Relaxed structures from a DFT study of these cases:
- an O vacancy with added 2 H near the interface of amorphous Al2O3 on amorphous InGa3Zn2O8
- an O vacancy near the interface of amorphous Al2O3 on amorphous InGa3Zn2O8

They can include metastable forms and reference structures, such as a clean host or a free molecule. Learned potentials proposed many of the starting structures, and made any amorphous part.

A periodic cell (Al52Ga30H2In10O157Zn20, charge +2), relaxed in r2SCAN:
271
Lattice="11 0 0 0 11 0 0 0 25.3497" pbc="T T T"
O 7.846 9.382 0.21
Ga 8.319 3.916 0.263
O 0.282 9.928 0.283
In 2.508 3.923 0.429
Zn 7.481 0.311 0.628
Zn 3.61 0.696 0.705
O 5.582 7.204 0.665
Ga 5.529 5.247 0.944
Ga 9.578 9.12 0.907
Ga 3.459 7.369 0.978
O 3.677 5.489 1.149
O 8.95 5.492 1.089
O 5.815 3.216 1.199
In 10.989 6.224 1.233
O 1.531 7.752 1.177
O 8.992 2.847 1.617
O 3.007 2.319 1.673
Zn 10.932 2.898 1.707
O 3.305 10.102 1.719
O 0.377 1.02 1.776
Zn 1.453 9.712 1.896
O 8.985 10.573 2.111
O 6.259 0.371 2.161
O 0.791 4.5 2.303
O 9.863 7.815 2.3
Ga 6.035 2.112 2.612
Zn 8.298 6.424 2.706
O 6.017 5.529 2.774
O 3.954 7.831 2.767
Ga 10.283 0.395 3.14
O 7.258 8.016 3.06
Zn 8.688 3.686 3.279
Ga 5.635 7.297 3.335
Ga 2.82 2.034 3.448
Ga 3.88 9.884 3.436
In 7.295 10.031 3.419
O 0.38 9.855 3.59
O 0.955 6.759 3.845
O 7.269 2.471 3.943
O 4.645 2.571 3.856
Zn 4.773 4.603 3.877
Ga 10.705 8.1 3.929
Ga 1.267 4.859 4.046
O 2.891 0.367 4.117
O 10.003 1.876 4.267
O 8.731 5.278 4.258
Zn 2.799 7.169 4.288
O 5.445 9.8 4.394
O 1.746 2.982 4.558
O 3.112 5.246 4.66
O 8.637 10.705 4.909
O 2.985 8.929 5.023
Zn 1.629 10.351 5.092
Ga 8.315 1.548 5.201
O 5.215 7.236 5.169
Ga 5.482 2.483 5.55
O 5.894 4.295 5.606
O 10.037 8.034 5.609
Zn 10.727 2.956 5.792
O 0.519 4.753 5.787
Ga 4.656 8.874 5.954
In 7.811 5.038 6.141
O 6.669 1.216 6.15
Zn 4.812 5.885 6.418
O 8.766 2.926 6.471
In 2.464 3.922 6.473
Zn 10.747 6.369 6.553
In 9.074 9.562 6.642
O 4.034 2.449 6.724
O 0.651 10.334 6.696
O 4.541 10.472 6.993
O 7.05 9.167 7.195
O 0.985 2.551 7.387
O 9.156 5.831 7.44
Ga 6.327 10.844 7.369
O 1.306 7.089 7.476
Zn 1.549 0.694 7.67
O 3.632 5.118 7.749
O 6.324 5.978 7.676
O 4.221 8.049 7.753
Ga 0.893 8.802 7.767
O 8.771 0.272 7.995
Ga 4.405 1.911 8.434
In 8.004 2.256 8.403
O 10.124 8.953 8.441
Ga 3.858 9.787 8.644
O 6.096 1.175 8.709
Zn 2.864 6.73 8.666
In 6.157 7.83 8.756
O 3.099 0.73 8.904
Ga 5.446 4.828 8.96
O 2.073 9.409 9.015
Ga 0.364 2.759 9.13
O 7.13 3.989 9.207
Zn 8.725 5.19 9.174
O 0.251 0.875 9.501
O 9.661 3.284 9.471
O 4.477 3.296 9.639
O 5.433 9.686 9.675
Ga 9.595 10.937 9.659
Ga 9.531 7.929 9.837
O 1.59 3.881 9.943
O 7.799 7.372 9.93
O 4.9 6.317 9.977
O 10.06 6.249 10.325
Zn 1.804 10.991 10.327
Zn 6.282 0.248 10.534
O 8.236 1.025 10.491
O 2.13 6.842 10.614
Ga 3.136 3.328 10.88
O 9.812 9.5 10.918
In 0.693 5.361 11.151
In 8.982 2.725 11.504
O 2.809 9.892 11.493
O 2.524 1.796 11.705
Zn 7.835 6.43 11.668
Ga 4.468 6.38 11.764
Ga 2.219 8.226 11.822
O 5.393 1.026 12.083
O 10.872 3.364 12.147
O 8.25 4.586 12.13
O 3.662 4.655 12.081
Ga 0.678 1.425 12.403
Zn 3.674 0.291 12.515
O 6.098 6.904 12.467
Ga 9.869 9.102 12.736
O 8.496 7.901 12.947
O 3.525 7.504 12.955
O 0.638 8.302 12.955
O 0.606 5.561 13.234
H 1.715 10.172 13.229
Ga 6.39 1.683 13.449
O 8.275 1.723 13.429
Ga 6.746 8.265 13.586
H 2.218 2.67 13.709
O 6.263 3.527 13.694
Zn 4.458 4.17 13.734
Al 7.867 4.317 13.812
O 2.037 10.906 13.767
Al 0.097 4.005 13.882
O 6.573 10.061 13.876
O 1.302 2.509 13.981
Al 0.72 6.998 14.21
O 9.791 10.089 14.316
O 9.456 3.946 14.602
Ga 9.319 0.864 14.744
O 7.513 5.729 14.811
Al 3.782 7.513 14.807
O 4.287 5.724 14.97
O 5.581 1.363 15.159
O 2.126 6.756 15.19
O 5.829 7.665 15.165
O 3.385 3.414 15.325
O 10.343 7.258 15.256
O 3.48 9.217 15.27
Al 6.415 10.804 15.438
Al 2.171 10.393 15.495
O 0.88 4.229 15.638
Al 5.897 5.882 15.713
O 10.519 1.897 15.84
Al 2.598 5.08 15.751
Al 8.786 6.528 15.822
Al 10.012 8.994 15.774
Al 1.374 2.447 15.869
O 8.051 0.29 16.023
O 2.355 1.029 16.081
O 8.374 8.286 16.136
O 0.637 9.664 16.134
Al 4.82 2.705 16.172
Al 9.714 3.502 16.409
O 5.833 4.178 16.495
O 5.761 9.77 16.659
Al 6.719 8.259 16.823
O 9.022 5.14 16.925
O 8.075 2.817 16.972
Al 4.144 9.221 17.015
O 4.141 7.494 17.104
O 6.834 6.409 17.207
Al 7.343 4.398 17.408
O 2.614 5.212 17.516
O 2.827 10.194 17.517
Al 7.981 1.171 17.589
O 4.363 1.987 17.684
O 1.567 2.601 17.764
Al 2.731 1.053 17.942
Al 1.101 9.588 17.902
Al 2.892 6.858 18.145
O 10.343 3.446 18.176
O 1.486 7.904 18.238
O 6.565 0.583 18.398
Al 1.304 4.326 18.406
O 10.329 9.105 18.354
O 9.443 0.822 18.507
O 0.975 0.257 18.607
Al 10.971 1.815 18.605
O 0.216 5.701 18.591
O 6.991 8.525 18.556
Al 9.559 5.028 18.977
Al 7.35 6.815 19.006
Al 10.835 7.414 19.02
O 7.595 4.74 19.116
O 9.093 6.814 19.1
Al 5.196 1.527 19.241
O 4.675 9.319 19.449
Al 9.541 10.283 19.438
Al 6.425 9.965 19.562
O 3.418 0.919 19.656
O 3.517 6.723 19.767
O 1.991 4.242 20.101
O 6.019 6.396 20.098
O 6.061 2.829 20.187
O 0.548 1.939 20.284
O 8.05 10.245 20.29
Al 1.079 0.184 20.516
Al 4.925 7.803 20.516
O 5.656 0.383 20.64
Al 6.207 4.634 20.55
O 2.146 9.737 20.567
O 9.904 4.69 20.694
O 0.261 7.453 20.736
Al 3.854 10.445 20.669
O 10.526 10.39 20.848
Al 3.037 5.482 20.889
Al 1.415 3.03 21.29
O 6.322 8.748 21.281
O 4.462 4.565 21.399
Al 6.668 1.674 21.564
Al 0.153 5.8 21.611
Al 1.788 8.168 21.552
O 3.688 8.242 21.816
O 8.346 2.366 21.95
Al 7.675 9.644 21.918
O 7.268 4.885 22.028
O 1.913 6.268 21.986
Al 8.928 4.208 22.106
O 1.101 0.447 22.304
O 2.788 2.446 22.276
O 0.544 4.012 22.424
O 3.952 10.905 22.503
Al 10.695 10.238 22.642
Al 4.231 3.376 22.686
O 9.156 9.084 22.742
O 7.079 0.14 22.784
O 9.851 5.972 22.838
O 5.707 2.441 22.871
O 0.892 8.868 23.043
Al 2.57 0.833 23.081
O 5.07 6.414 23.332
Al 6.636 5.782 23.424
Al 4.269 7.924 23.435
Al 9.323 7.479 23.548
Al 5.428 10.826 23.516
Al 8.751 1.733 23.568
O 10.059 0.567 23.925
O 9.331 3.598 23.918
O 7.633 7.143 23.984
O 5.494 9.13 24.034
Al 0.096 4.001 24.089
O 4.113 3.502 24.443
O 2.966 8.05 24.609
O 2.167 0.578 24.736
Al 5.756 2.594 24.774
O 6.698 4.619 24.813
Al 1.137 8.424 24.782
O 5.189 0.852 24.93
O 7.575 1.964 24.884
O 0.965 5.214 24.991
O 10.34 7.736 24.98
Al 6.644 8.211 25.034
O 0.591 2.642 25.106
Al 0.469 0.788 25.269

A periodic cell (Al52Ga30H2In10O157Zn20, charge +2), relaxed in r2SCAN:
271
Lattice="11 0 0 0 11 0 0 0 25.3497" pbc="T T T"
Ga 8.335 3.913 0.206
O 7.827 9.39 0.203
O 0.264 9.93 0.274
In 2.492 3.927 0.401
Zn 7.473 0.329 0.661
Zn 3.578 0.72 0.681
O 5.583 7.209 0.679
Ga 5.52 5.252 0.933
Ga 9.559 9.135 0.89
Ga 3.432 7.362 0.977
O 3.663 5.488 1.145
O 8.916 5.501 1.096
O 5.762 3.228 1.188
In 10.954 6.226 1.211
O 1.507 7.752 1.181
O 8.956 2.875 1.62
O 2.962 2.334 1.668
Zn 10.903 2.91 1.687
O 3.262 10.153 1.737
O 0.337 1.026 1.755
Zn 1.419 9.73 1.888
O 8.948 10.597 2.088
O 6.216 0.408 2.165
O 0.733 4.522 2.318
O 9.837 7.84 2.296
Ga 6.004 2.151 2.61
Zn 8.271 6.471 2.679
O 5.998 5.543 2.77
O 3.928 7.858 2.75
Ga 10.241 0.422 3.123
O 7.229 8.046 3.073
Zn 8.626 3.792 3.234
Ga 5.606 7.316 3.308
Ga 2.785 2.071 3.447
Ga 3.843 9.945 3.445
In 7.245 10.059 3.398
O 0.337 9.88 3.588
O 7.239 2.545 3.929
O 4.611 2.62 3.851
Zn 4.729 4.652 3.866
O 0.917 6.792 3.874
Ga 10.668 8.126 3.925
O 2.851 0.415 4.149
Ga 1.227 4.893 4.051
Zn 2.768 7.202 4.245
O 10 1.888 4.275
O 8.707 5.356 4.261
O 5.404 9.842 4.4
O 1.718 3.026 4.564
O 3.077 5.287 4.659
O 8.585 10.757 4.853
O 2.933 8.957 5.01
Zn 1.574 10.376 5.084
Ga 8.304 1.617 5.171
O 5.183 7.276 5.151
Ga 5.472 2.566 5.531
O 5.866 4.376 5.608
O 10.029 8.084 5.632
Zn 10.716 2.992 5.778
O 0.5 4.802 5.806
Ga 4.593 8.891 5.939
O 6.654 1.292 6.127
In 7.786 5.131 6.146
O 8.734 3.048 6.413
Zn 4.773 5.951 6.423
In 2.453 3.958 6.476
Zn 10.717 6.4 6.562
In 9.057 9.635 6.572
O 4.043 2.506 6.727
O 0.612 10.365 6.709
O 4.519 10.489 6.966
O 7.087 9.248 7.252
Ga 6.29 10.893 7.293
O 0.977 2.592 7.369
O 9.108 5.952 7.487
Zn 1.562 0.742 7.65
O 1.161 7.149 7.635
O 8.851 0.455 7.74
O 6.291 6.076 7.68
O 3.592 5.186 7.751
O 4.169 8.082 7.753
Ga 0.86 8.888 7.825
In 7.964 2.321 8.312
Ga 4.434 1.953 8.431
O 10.06 9.189 8.613
Ga 3.836 9.82 8.631
O 6.118 1.18 8.688
Zn 2.807 6.76 8.726
In 6.138 7.886 8.794
O 3.127 0.76 8.859
Ga 5.41 4.889 8.935
Ga 0.378 2.796 9.128
O 7.101 4.038 9.103
O 2.049 9.487 9.05
Zn 8.779 5.098 9.157
Ga 9.64 0.026 9.362
O 0.298 0.895 9.436
O 9.638 3.236 9.449
O 4.481 3.343 9.62
O 5.375 9.703 9.691
O 1.597 3.93 9.918
Ga 9.495 7.923 9.85
O 4.864 6.351 9.993
O 7.745 7.627 10.088
Zn 1.9 0.124 10.364
O 8.326 0.871 10.409
O 9.958 6.235 10.356
Zn 6.359 0.2 10.5
O 2.001 6.87 10.639
Ga 3.128 3.354 10.865
H 10.985 9.579 11.046
In 0.631 5.354 11.215
O 10.046 9.363 11.172
In 9.107 2.564 11.547
O 2.769 9.858 11.545
O 2.594 1.74 11.586
Zn 7.926 6.348 11.661
Ga 4.56 6.311 11.811
Ga 2.258 8.163 11.913
O 5.49 0.992 12.052
O 10.915 3.452 12.073
O 8.254 4.459 12.096
O 3.7 4.627 12.086
Zn 3.774 0.279 12.456
Ga 0.844 1.474 12.535
O 6.19 6.8 12.482
O 3.603 7.447 12.969
O 8.549 7.784 13.03
O 0.725 8.275 13.123
Ga 9.93 8.949 13.058
H 1.862 10.235 13.07
O 0.554 5.579 13.309
O 8.322 1.627 13.436
Ga 6.436 1.671 13.448
Ga 6.784 8.175 13.611
O 6.259 3.499 13.712
O 2.045 10.967 13.68
Zn 4.373 4.037 13.76
Al 7.89 4.267 13.8
Al 0.136 3.956 13.894
O 6.61 9.971 13.86
O 1.196 2.525 13.993
Al 0.738 6.956 14.354
O 9.811 10.034 14.527
O 9.471 3.873 14.606
Ga 9.366 0.84 14.833
O 7.543 5.679 14.813
Al 3.823 7.454 14.831
O 4.299 5.643 14.971
O 5.594 1.302 15.13
O 5.812 7.595 15.159
O 3.48 9.208 15.199
O 2.182 6.722 15.252
O 3.376 3.35 15.401
O 10.377 7.251 15.412
Al 2.159 10.383 15.371
Al 6.452 10.749 15.404
O 0.902 4.229 15.702
Al 5.918 5.796 15.69
Al 1.502 2.442 15.76
Al 2.623 5.035 15.794
Al 8.794 6.497 15.843
O 8.035 0.276 16.048
O 10.526 1.831 15.97
O 2.387 0.957 16.065
Al 10.039 8.966 16.092
O 0.751 9.604 16.123
Al 4.851 2.643 16.171
O 8.336 8.229 16.159
Al 9.757 3.467 16.421
O 5.859 4.111 16.49
O 5.782 9.734 16.631
Al 6.685 8.195 16.835
O 9.028 5.103 16.94
Al 4.149 9.228 16.898
O 8.097 2.791 17.016
O 4.141 7.509 17.078
O 6.803 6.35 17.215
Al 7.354 4.364 17.421
Al 7.981 1.147 17.605
O 2.655 5.198 17.554
O 2.926 10.173 17.592
O 4.4 1.929 17.678
O 1.617 2.556 17.74
Al 2.766 1.024 17.922
Al 1.22 9.575 17.864
Al 2.92 6.854 18.148
O 10.283 9.082 18.132
O 10.387 3.431 18.188
O 1.495 7.891 18.251
O 6.573 0.541 18.424
Al 1.308 4.282 18.371
O 9.452 0.785 18.501
Al 0.004 1.772 18.52
O 0.988 0.202 18.58
O 0.232 5.675 18.576
O 6.971 8.485 18.564
Al 9.574 5.003 18.967
Al 7.357 6.778 19.006
Al 10.855 7.373 18.977
O 7.597 4.74 19.127
O 9.108 6.808 19.07
Al 5.199 1.496 19.244
Al 9.552 10.232 19.372
O 4.716 9.314 19.54
Al 6.439 9.951 19.557
O 3.446 0.903 19.668
O 3.535 6.724 19.773
O 1.983 4.218 20.085
O 6.033 6.396 20.123
O 0.554 1.897 20.234
O 6.043 2.846 20.154
O 8.079 10.172 20.27
Al 1.081 0.155 20.478
Al 6.204 4.642 20.551
Al 4.945 7.798 20.562
O 2.159 9.717 20.562
O 5.714 0.394 20.683
O 9.884 4.678 20.693
O 0.264 7.452 20.694
Al 3.851 10.426 20.683
O 10.554 10.296 20.777
Al 3.026 5.462 20.863
Al 1.387 3.006 21.258
O 4.455 4.56 21.401
O 6.337 8.72 21.368
Al 6.649 1.74 21.51
Al 1.794 8.143 21.534
Al 0.141 5.793 21.581
O 3.68 8.224 21.837
O 8.325 2.339 21.946
Al 7.706 9.616 21.911
O 7.261 4.86 22.032
O 1.9 6.25 21.957
Al 8.925 4.171 22.124
O 1.082 0.416 22.271
O 2.765 2.425 22.255
O 0.527 3.988 22.405
O 3.954 10.901 22.504
Al 10.707 10.193 22.597
Al 4.205 3.356 22.667
O 9.178 9.065 22.728
O 7.18 0.142 22.847
O 9.871 6.004 22.81
O 5.69 2.419 22.856
O 0.897 8.84 23.031
Al 2.547 0.816 23.058
Al 6.637 5.774 23.421
O 5.075 6.424 23.359
Al 8.558 1.449 23.484
Al 9.324 7.471 23.543
Al 4.267 7.932 23.451
Al 5.438 10.839 23.511
O 10.025 0.508 23.882
O 9.306 3.691 23.915
O 7.637 7.134 23.99
O 5.484 9.148 24.049
Al 0.066 3.996 24.067
O 4.091 3.496 24.421
O 2.958 8.056 24.622
O 2.135 0.578 24.713
Al 5.741 2.608 24.769
O 6.676 4.604 24.806
Al 1.125 8.422 24.777
O 5.17 0.864 24.921
O 7.562 1.953 24.875
O 0.947 5.203 24.984
O 10.328 7.737 24.982
Al 6.637 8.208 25.026
O 0.553 2.637 25.091
Al 0.428 0.79 25.237

A periodic cell (Al52Ga30H2In10O157Zn20, charge +4), relaxed in HSE06:
271
Lattice="11 0 0 0 11 0 0 0 25.3497" pbc="T T T"
Ga 8.333 3.834 0.211
O 7.81 9.341 0.222
O 0.236 9.891 0.267
In 2.486 3.879 0.407
Zn 7.405 0.257 0.678
Zn 3.58 0.742 0.722
O 5.725 7.146 0.837
Ga 5.526 5.179 0.933
Ga 9.533 9.089 0.908
Ga 3.291 7.267 0.987
O 8.875 5.419 1.144
O 3.667 5.451 1.111
O 5.743 3.15 1.214
In 10.887 6.156 1.208
O 1.433 7.709 1.188
O 8.999 2.81 1.605
O 0.339 0.992 1.721
Zn 10.94 2.882 1.665
O 2.925 2.337 1.753
Zn 1.424 9.698 1.84
O 3.172 10.369 1.998
O 8.926 10.527 2.131
O 6.22 0.346 2.241
O 9.808 7.767 2.311
O 0.691 4.5 2.372
Ga 6.033 2.101 2.649
Zn 8.233 6.445 2.711
O 3.88 7.879 2.668
O 5.971 5.444 2.776
Ga 10.238 0.405 3.062
Ga 5.571 7.26 3.066
Zn 8.651 3.775 3.183
O 7.2 8.01 3.186
Ga 2.777 2.024 3.516
O 0.299 9.822 3.513
In 7.25 10.01 3.474
Ga 3.827 9.986 3.61
O 4.625 2.521 3.919
O 7.303 2.512 3.912
Zn 4.743 4.576 3.91
O 0.974 6.764 3.917
Ga 10.681 8.043 3.902
Ga 1.222 4.859 4.092
Zn 2.861 7.132 4.245
O 10.059 1.774 4.303
O 8.709 5.308 4.259
O 2.838 0.46 4.497
O 5.404 9.882 4.54
O 1.73 2.974 4.653
O 3.08 5.193 4.686
O 5.056 7.191 5.001
O 2.949 8.923 5.012
Zn 1.369 10.121 5.028
O 8.547 10.699 4.962
Ga 8.346 1.578 5.144
Ga 5.446 2.491 5.602
O 5.892 4.252 5.665
O 10.246 8.202 5.67
Zn 10.845 2.843 5.848
O 0.502 4.759 5.835
Ga 4.629 8.783 5.925
O 6.67 1.253 6.101
In 7.877 5.001 6.133
O 8.81 2.927 6.443
Zn 4.876 5.887 6.358
Zn 2.828 0.673 6.513
In 2.415 3.993 6.557
Zn 10.839 6.426 6.599
In 9.089 9.591 6.658
O 4.003 2.275 6.875
O 1.247 10.521 6.855
O 4.473 10.504 7.049
O 7.091 9.225 7.23
Ga 6.309 10.866 7.218
O 9.191 5.909 7.405
O 1.109 2.569 7.465
O 1.397 7.159 7.53
O 6.391 5.982 7.601
O 3.71 5.109 7.736
O 4.393 8.064 7.697
Ga 1.106 8.922 7.756
O 8.998 0.319 7.947
In 8.131 2.232 8.353
O 10.299 9.066 8.444
Ga 4.558 1.852 8.631
Zn 3.009 6.795 8.628
O 6.258 1.104 8.667
In 6.31 7.77 8.725
Ga 4.058 9.725 8.755
Ga 5.529 4.834 8.903
O 7.203 3.965 9.095
Zn 8.909 5.119 9.107
O 2.317 9.221 9.111
Ga 0.458 2.647 9.158
O 3.623 0.531 9.468
O 9.739 3.236 9.504
Ga 9.75 10.88 9.606
O 4.544 3.331 9.684
Ga 9.679 7.901 9.753
O 5.601 9.517 9.791
O 0.277 0.917 9.902
O 4.956 6.316 9.901
O 7.96 7.29 9.869
Zn 1.802 10.843 10.04
O 1.538 3.833 10.163
O 10.294 6.25 10.176
Zn 6.619 0.072 10.409
O 8.378 0.92 10.461
O 2.415 6.943 10.783
Ga 3.186 3.413 10.913
O 9.855 9.428 10.91
In 0.908 5.561 11.145
In 8.988 2.632 11.482
Zn 3.987 0.26 11.604
Zn 7.763 6.341 11.569
Ga 4.335 6.447 11.669
O 2.525 10.077 11.679
O 2.815 1.832 11.766
Ga 2.216 8.364 12.047
O 5.751 0.689 12.109
O 8.297 4.514 12.09
O 3.62 4.732 12.101
O 6.033 6.807 12.371
O 10.739 2.521 12.507
Ga 9.799 8.94 12.686
Ga 1.321 1.566 12.776
O 8.398 7.817 12.904
O 0.516 8.066 12.904
O 3.584 7.597 13.022
O 0.386 5.313 13.136
H 6.218 10.431 13.102
O 8.178 1.668 13.418
Ga 6.332 1.828 13.432
O 6.164 3.623 13.614
Ga 6.687 7.989 13.614
Zn 4.26 4.173 13.803
Al 7.838 4.349 13.78
H 0.234 10.641 13.844
O 1.157 10.979 13.774
Al 0.042 3.741 13.93
O 6.484 9.918 13.903
O 1.568 2.802 14.047
Al 0.524 6.753 14.155
O 9.751 10.087 14.197
O 9.373 3.93 14.597
Ga 9.231 0.933 14.767
O 7.44 5.768 14.766
Al 3.641 7.482 14.852
O 4.211 5.712 15.036
O 5.563 1.398 15.119
O 1.99 6.644 15.062
O 3.246 9.269 15.132
O 10.21 7.209 15.217
O 5.745 7.649 15.175
Al 1.922 10.426 15.359
Al 6.36 10.854 15.471
O 3.351 3.45 15.566
O 10.5 1.891 15.721
Al 5.843 5.849 15.734
Al 9.921 8.962 15.692
Al 1.597 2.524 15.826
O 0.734 4.216 15.785
Al 2.5 5.087 15.824
Al 8.662 6.516 15.89
O 8.005 0.244 16.016
O 2.361 0.963 16.02
O 8.283 8.32 16.085
O 0.496 9.66 16.137
Al 4.815 2.703 16.243
Al 9.81 3.517 16.397
O 5.867 4.148 16.497
O 5.641 9.769 16.586
Al 6.64 8.281 16.826
Al 3.986 9.273 16.802
O 8.978 5.102 16.921
O 3.942 7.545 16.944
O 8.119 2.753 16.98
O 6.818 6.443 17.168
Al 7.377 4.296 17.418
Al 7.988 1.128 17.614
O 2.539 5.254 17.561
O 2.763 10.153 17.563
O 4.365 1.896 17.689
O 1.589 2.552 17.753
Al 1.027 9.57 17.904
Al 2.705 0.986 17.953
O 10.364 3.426 18.196
Al 2.833 6.898 18.158
O 1.409 7.89 18.237
O 6.556 0.54 18.4
Al 1.244 4.298 18.412
O 10.286 9.085 18.404
O 9.444 0.796 18.518
O 6.916 8.521 18.546
O 0.951 0.226 18.632
Al 10.982 1.789 18.617
O 0.166 5.679 18.653
Al 9.521 5.01 19.022
Al 7.308 6.805 18.993
Al 10.786 7.4 19.049
O 7.552 4.727 19.105
O 9.042 6.796 19.088
Al 5.173 1.479 19.256
Al 9.53 10.27 19.469
O 4.672 9.312 19.56
Al 6.401 9.948 19.603
O 3.421 0.875 19.671
O 3.516 6.727 19.746
O 1.987 4.211 20.089
O 6.003 6.394 20.112
O 6.002 2.842 20.167
O 0.556 1.908 20.298
O 8.034 10.189 20.304
Al 1.059 0.154 20.549
Al 6.174 4.639 20.561
Al 4.912 7.798 20.565
O 2.125 9.702 20.617
O 5.694 0.396 20.679
O 9.838 4.646 20.728
Al 3.813 10.415 20.702
O 0.218 7.434 20.756
Al 3.014 5.472 20.86
O 10.5 10.386 20.881
Al 1.417 3.013 21.29
O 4.439 4.583 21.44
O 6.311 8.72 21.359
Al 6.615 1.734 21.526
Al 0.121 5.765 21.607
Al 1.757 8.12 21.569
O 3.666 8.158 21.867
Al 7.686 9.597 21.934
O 8.287 2.315 21.97
O 7.225 4.846 22.046
O 1.885 6.239 21.956
Al 8.886 4.144 22.154
O 1.094 0.401 22.339
O 2.779 2.407 22.277
O 0.549 4 22.415
O 3.958 10.869 22.522
Al 4.202 3.355 22.695
Al 10.688 10.188 22.657
O 9.858 5.959 22.846
O 9.151 9.037 22.75
O 7.15 0.105 22.874
O 5.672 2.402 22.881
Al 2.567 0.799 23.097
O 0.865 8.813 23.059
Al 8.531 1.412 23.497
Al 6.615 5.729 23.458
O 5.058 6.392 23.527
Al 9.302 7.439 23.544
Al 4.237 7.894 23.49
Al 5.428 10.781 23.541
O 10.007 0.489 23.906
O 9.306 3.644 23.924
O 7.622 7.09 23.991
Al 0.061 3.975 24.066
O 5.462 9.092 24.096
O 4.079 3.44 24.454
O 2.923 8.034 24.662
O 2.157 0.54 24.755
Al 5.739 2.557 24.786
O 6.668 4.532 24.824
Al 1.066 8.38 24.786
O 7.549 1.905 24.899
O 5.174 0.808 24.954
O 0.933 5.159 25.025
O 10.287 7.693 25
O 0.587 2.611 25.07
Al 6.633 8.141 25.051
Al 0.429 0.762 25.22
